Relaxed structures from a DFT study of cyclo[CH2CH2CH2CHCHCH] adsorbed on Si-terminated Mo5Si3(110)

They can include metastable forms and reference structures, such as a clean host or a free molecule. Learned potentials proposed many of the starting structures, and made any amorphous part.

A slab (C6H9Mo30Si24), relaxed in rev-vdW-DF2 with the first 21 atoms held:
69
Lattice="10.0396 0 0 -0.743 10.012 0 0 0 25" pbc="T T F"
Si 9.141 0.834 6
Si 7.344 2.503 6
Si 5.547 4.172 6
Si 3.75 5.84 6
Si 1.953 7.509 6
Si 0.156 9.178 6
Mo 6.842 0.161 7.01
Mo 1.4 1.508 7.01
Mo 3.248 3.498 7.01
Mo 7.846 4.845 7.01
Mo -0.346 6.835 7.01
Mo 4.251 8.183 7.01
Si 4.121 0.834 7.129
Si 0.527 4.172 7.129
Si 6.973 7.509 7.129
Mo 8.93 2.409 8.058
Mo 5.758 2.597 8.058
Mo 5.335 5.746 8.058
Mo 2.164 5.935 8.058
Mo 1.741 9.083 8.058
Mo 8.61 9.272 8.058
Mo 5.004 0.02 9.435
Si 0.781 0.805 9.389
Si 7.486 0.821 9.379
Mo 3.241 1.656 9.44
Mo 1.404 3.353 9.425
Si 3.853 4.189 9.38
Si 7.225 4.175 9.373
Mo -0.348 5.001 9.415
Mo 7.868 6.697 9.41
Si 0.292 7.527 9.399
Si 3.593 7.509 9.384
Mo 6.088 8.324 9.415
Mo 8.944 2.444 10.72
Mo 5.741 2.574 10.73
Mo 5.368 5.755 10.708
Mo 2.134 5.918 10.792
Mo 1.762 9.107 10.832
Mo 8.592 9.255 10.789
Mo 6.842 0.161 11.733
Mo 1.424 1.611 11.714
Mo 3.253 3.494 11.735
Mo 7.842 4.84 11.728
Mo 4.348 8.206 11.693
Si 0.508 4.207 11.823
Mo -0.382 6.832 11.791
Si 6.983 7.503 11.786
Si 4.128 0.829 11.858
Si 9.159 0.918 12.749
Si 3.838 5.864 12.736
Si 7.34 2.512 12.759
Si 5.559 4.172 12.76
Si 2.079 7.516 12.813
Si 0.156 9.328 12.815
C 9.337 7.188 14.082
H 8.291 7.535 14.111
H 1.246 5.066 14.359
C 0.193 8.374 14.475
C 1.642 7.891 14.643
H 8.841 5.167 14.723
H 2.304 8.726 14.935
C 9.468 6.013 15.055
C 0.868 5.554 15.276
H -0.164 8.931 15.364
C 1.776 6.731 15.635
H 2.829 6.404 15.689
H 9.056 6.342 16.034
H 0.906 4.79 16.07
H 1.511 7.108 16.642

A slab (C6H9Mo30Si24), relaxed in rev-vdW-DF2 with the first 21 atoms held:
69
Lattice="10.0396 0 0 -0.743 10.012 0 0 0 25" pbc="T T F"
Si 9.141 0.834 6
Si 7.344 2.503 6
Si 5.547 4.172 6
Si 3.75 5.84 6
Si 1.953 7.509 6
Si 0.156 9.178 6
Mo 6.842 0.161 7.01
Mo 1.4 1.508 7.01
Mo 3.248 3.498 7.01
Mo 7.846 4.845 7.01
Mo -0.346 6.835 7.01
Mo 4.251 8.183 7.01
Si 4.121 0.834 7.129
Si 0.527 4.172 7.129
Si 6.973 7.509 7.129
Mo 8.93 2.409 8.058
Mo 5.758 2.597 8.058
Mo 5.335 5.746 8.058
Mo 2.164 5.935 8.058
Mo 1.741 9.083 8.058
Mo 8.61 9.272 8.058
Mo 4.999 0.015 9.44
Si 0.783 0.807 9.389
Si 7.475 0.824 9.379
Mo 3.239 1.649 9.44
Mo 1.406 3.351 9.426
Si 3.863 4.179 9.379
Si 7.225 4.177 9.37
Mo -0.345 5.002 9.418
Mo 7.865 6.7 9.418
Si 0.294 7.524 9.394
Si 3.598 7.516 9.389
Mo 6.089 8.325 9.426
Mo 8.942 2.458 10.697
Mo 5.741 2.579 10.729
Mo 5.384 5.762 10.697
Mo 2.146 5.914 10.77
Mo 1.748 9.091 10.848
Mo 8.591 9.252 10.77
Mo 6.834 0.159 11.738
Mo 1.422 1.6 11.724
Mo 3.246 3.49 11.738
Mo 7.847 4.847 11.73
Mo 4.341 8.211 11.724
Si 0.524 4.199 11.83
Mo -0.388 6.791 11.773
Si 6.999 7.508 11.83
Si 4.122 0.835 11.856
Si 9.153 0.947 12.698
Si 3.861 5.861 12.698
Si 7.343 2.517 12.753
Si 5.561 4.172 12.753
Si 2.08 7.477 12.818
Si 0.114 9.302 12.818
C -0.18 7.014 14.108
H 1.516 5.694 14.347
H 8.417 8.608 14.346
C 1.287 6.771 14.433
C -0.532 8.46 14.432
H 9.184 6.287 14.592
H 2.016 9.381 15.199
C 1.795 7.307 15.773
C -0.036 9.005 15.773
H 0.451 0.065 15.851
H 2.882 7.131 15.851
C 1.463 8.785 15.953
H 1.319 6.725 16.586
H -0.58 8.487 16.586
H 1.796 9.144 16.94

A slab (C6H9Mo30Si24), relaxed in rev-vdW-DF2 with the first 21 atoms held:
69
Lattice="10.0396 0 0 -0.743 10.012 0 0 0 25" pbc="T T F"
Si 9.141 0.834 6
Si 7.344 2.503 6
Si 5.547 4.172 6
Si 3.75 5.84 6
Si 1.953 7.509 6
Si 0.156 9.178 6
Mo 6.842 0.161 7.01
Mo 1.4 1.508 7.01
Mo 3.248 3.498 7.01
Mo 7.846 4.845 7.01
Mo -0.346 6.835 7.01
Mo 4.251 8.183 7.01
Si 4.121 0.834 7.129
Si 0.527 4.172 7.129
Si 6.973 7.509 7.129
Mo 8.93 2.409 8.058
Mo 5.758 2.597 8.058
Mo 5.335 5.746 8.058
Mo 2.164 5.935 8.058
Mo 1.741 9.083 8.058
Mo 8.61 9.272 8.058
Mo 5.002 0.022 9.438
Si 0.772 0.807 9.383
Si 7.482 0.819 9.381
Mo 3.24 1.65 9.428
Mo 1.401 3.344 9.427
Si 3.874 4.166 9.379
Si 7.221 4.174 9.374
Mo -0.349 4.998 9.424
Mo 7.852 6.691 9.422
Si 0.286 7.536 9.388
Si 3.613 7.526 9.379
Mo 6.092 8.324 9.435
Mo 8.938 2.438 10.713
Mo 5.742 2.582 10.724
Mo 5.349 5.759 10.73
Mo 2.164 5.898 10.698
Mo 1.762 9.12 10.81
Mo 8.591 9.251 10.787
Mo 6.818 0.154 11.733
Mo 1.404 1.571 11.71
Mo 3.244 3.488 11.741
Mo 7.856 4.862 11.723
Mo -0.358 6.793 11.729
Mo 4.28 8.189 11.727
Si 0.528 4.178 11.844
Si 6.976 7.505 11.839
Si 4.111 0.844 11.853
Si 9.142 0.911 12.735
Si 7.335 2.512 12.747
Si 1.948 7.421 12.708
Si 5.552 4.168 12.757
Si 3.767 5.842 12.752
Si 0.138 9.187 12.845
H 9.177 6.656 14.305
C 0.28 9.198 14.824
H 2.485 9.276 15.02
H 0.994 0.259 15.067
H 8.198 8.765 15.104
C 1.608 8.634 15.152
H 0.852 5.426 15.359
C 9.32 6.928 15.371
C 1.777 7.346 15.548
C 9.172 8.442 15.51
C 0.646 6.405 15.83
H 2.79 6.985 15.753
H 8.509 6.41 15.908
H 9.174 8.722 16.58
H 0.644 6.205 16.919

A slab (C6H9Mo30Si24), relaxed in rev-vdW-DF2 with the first 21 atoms held:
69
Lattice="10.0396 0 0 -0.743 10.012 0 0 0 25" pbc="T T F"
Si 9.141 0.834 6
Si 7.344 2.503 6
Si 5.547 4.172 6
Si 3.75 5.84 6
Si 1.953 7.509 6
Si 0.156 9.178 6
Mo 6.842 0.161 7.01
Mo 1.4 1.508 7.01
Mo 3.248 3.498 7.01
Mo 7.846 4.845 7.01
Mo -0.346 6.835 7.01
Mo 4.251 8.183 7.01
Si 4.121 0.834 7.129
Si 0.527 4.172 7.129
Si 6.973 7.509 7.129
Mo 8.93 2.409 8.058
Mo 5.758 2.597 8.058
Mo 5.335 5.746 8.058
Mo 2.164 5.935 8.058
Mo 1.741 9.083 8.058
Mo 8.61 9.272 8.058
Mo 5.005 0.018 9.44
Si 0.777 0.799 9.384
Si 7.49 0.816 9.382
Mo 3.242 1.655 9.436
Mo 1.405 3.349 9.417
Si 3.859 4.187 9.379
Si 7.221 4.175 9.369
Mo -0.351 5.002 9.413
Mo 7.866 6.698 9.416
Si 0.294 7.524 9.395
Si 3.6 7.512 9.389
Mo 6.091 8.325 9.422
Mo 8.939 2.441 10.715
Mo 5.737 2.577 10.73
Mo 5.367 5.761 10.719
Mo 2.146 5.913 10.784
Mo 1.762 9.105 10.829
Mo 8.597 9.245 10.801
Mo 6.835 0.163 11.736
Mo 1.415 1.614 11.69
Mo 3.253 3.5 11.734
Mo 7.842 4.844 11.72
Mo 4.341 8.213 11.716
Si 0.518 4.192 11.8
Mo -0.355 6.813 11.788
Si 6.993 7.501 11.812
Si 4.114 0.84 11.859
Si 9.158 0.921 12.75
Si 3.832 5.862 12.748
Si 7.344 2.516 12.76
Si 5.56 4.169 12.76
Si 2.087 7.497 12.803
Si 0.174 9.335 12.824
C -0.114 6.67 14.083
H 0.127 5.612 14.268
H 7.983 7.709 14.32
C 1.131 7.507 14.459
C 0.691 8.964 14.645
H 1.56 9.63 14.794
C 8.666 7.058 14.896
H 8.087 6.145 15.117
H 1.7 7.114 15.322
H 8.929 9.872 15.495
C -0.331 9.146 15.79
C 9.048 7.815 16.169
H 0.18 9.582 16.663
H -0.299 7.205 16.773
H 8.159 8 16.794
